Relaxed crystal structures

RbOsO4 (I41/a), relaxed in r2SCAN:
{"group": "I4_1/a", "origin": 2, "cell": {"a": 5.934, "c": 12.884}, "sites": [["Rb", "4b", 0, 0.25, 0.625], ["Os", "4a", 0, 0.25, 0.125], ["O", "16f", 0.1226, 0.0303, 0.1946]]}

AgRuO4 (I41/a), relaxed in r2SCAN:
{"group": "I4_1/a", "origin": 2, "cell": {"a": 5.127, "c": 11.739}, "sites": [["Ag", "4b", 0, 0.25, 0.625], ["Ru", "4a", 0, 0.25, 0.125], ["O", "16f", 0.1529, 0.0074, 0.2046]]}

AgMnO4 (I41/a), relaxed in r2SCAN:
{"group": "I4_1/a", "origin": 2, "cell": {"a": 4.946, "c": 12.01}, "sites": [["Ag", "4b", 0, 0.25, 0.625], ["Mn", "4a", 0, 0.25, 0.125], ["O", "16f", 0.1284, 0.0119, 0.1998]]}

CsNpO4 (Pbcm), relaxed in r2SCAN:
{"group": "Pbcm", "cell": {"a": 6.463, "b": 8.224, "c": 8.303}, "sites": [["Cs", "4d", 0.4743, 0.2207, 0.25], ["Np", "4a", 0, 0, 0], ["O", "4c", 0.0853, 0.25, 0], ["O", "4d", 0.9344, 0.013, 0.25], ["O", "8e", 0.2682, 0.9489, 0.0413]]}

TlNpO4 (P21/c), relaxed in r2SCAN:
{"group": "P2_1/c", "cell": {"a": 6.107, "b": 8.106, "c": 8.206, "beta": 91.4}, "sites": [["Tl", "4e", 0.4969, 0.1966, 0.2453], ["Np", "2a", 0, 0, 0], ["Np", "2c", 0, 0, 0.5], ["O", "4e", 0.1139, 0.228, 0.0049], ["O", "4e", 0.9023, 0.0247, 0.2692], ["O", "4e", 0.2729, 0.925, 0.0586], ["O", "4e", 0.272, 0.9391, 0.4364]]}

AgNpO4 (P21/c), relaxed in r2SCAN:
{"group": "P2_1/c", "cell": {"a": 5.224, "b": 7.898, "c": 8.038, "beta": 89.47}, "sites": [["Ag", "4e", 0.4688, 0.209, 0.2461], ["Np", "2a", 0, 0, 0], ["Np", "2c", 0, 0, 0.5], ["O", "4e", 0.1731, 0.2291, 0.0105], ["O", "4e", 0.8634, 0.0411, 0.2707], ["O", "4e", 0.2909, 0.8981, 0.0671], ["O", "4e", 0.3003, 0.9343, 0.4057]]}

TlMoO4 (P-3m1), relaxed in PBEsol:
{"group": "P-3m1", "cell": {"a": 5.921, "c": 7.492}, "sites": [["Tl", "1a", 0, 0, 0], ["Tl", "1b", 0, 0, 0.5], ["Mo", "2d", "1/3", "2/3", 0.2409], ["O", "2d", "1/3", "2/3", 0.0114], ["O", "6i", 0.1681, 0.8319, 0.3146]]}

CsPuO4 (P21/c), relaxed in r2SCAN:
{"group": "P2_1/c", "cell": {"a": 6.439, "b": 8.267, "c": 8.334, "beta": 91.26}, "sites": [["Cs", "4e", 0.479, 0.2175, 0.246], ["Pu", "2a", 0, 0, 0], ["Pu", "2c", 0, 0, 0.5], ["O", "4e", 0.0865, 0.2242, 0.0032], ["O", "4e", 0.9306, 0.0132, 0.2737], ["O", "4e", 0.267, 0.9413, 0.04], ["O", "4e", 0.2683, 0.9565, 0.4559]]}

TlPuO4 (P21/c), relaxed in r2SCAN:
{"group": "P2_1/c", "cell": {"a": 6.078, "b": 8.074, "c": 8.166, "beta": 91.59}, "sites": [["Tl", "4e", 0.496, 0.1961, 0.2449], ["Pu", "2a", 0, 0, 0], ["Pu", "2c", 0, 0, 0.5], ["O", "4e", 0.1136, 0.2252, 0.0054], ["O", "4e", 0.9019, 0.0242, 0.2716], ["O", "4e", 0.2726, 0.9248, 0.0571], ["O", "4e", 0.2718, 0.9415, 0.4369]]}

RaRuO4 (Pnma), relaxed in r2SCAN:
{"group": "Pnma", "cell": {"a": 9.442, "b": 5.814, "c": 7.613}, "sites": [["Ra", "4c", 0.1776, 0.25, 0.1566], ["Ru", "4c", 0.0662, 0.25, 0.6806], ["O", "4c", 0.898, 0.25, 0.5812], ["O", "4c", 0.2119, 0.25, 0.5359], ["O", "8d", 0.0833, 0.0078, 0.8217]]}

CsAmO4 (P21/c), relaxed in r2SCAN:
{"group": "P2_1/c", "cell": {"a": 6.461, "b": 8.149, "c": 8.223, "beta": 90.62}, "sites": [["Cs", "4e", 0.4708, 0.2162, 0.2479], ["Am", "2a", 0, 0, 0], ["Am", "2c", 0, 0, 0.5], ["O", "4e", 0.1032, 0.2372, 0.0017], ["O", "4e", 0.9113, 0.0161, 0.2618], ["O", "4e", 0.2575, 0.9353, 0.0495], ["O", "4e", 0.2581, 0.9463, 0.4441]]}
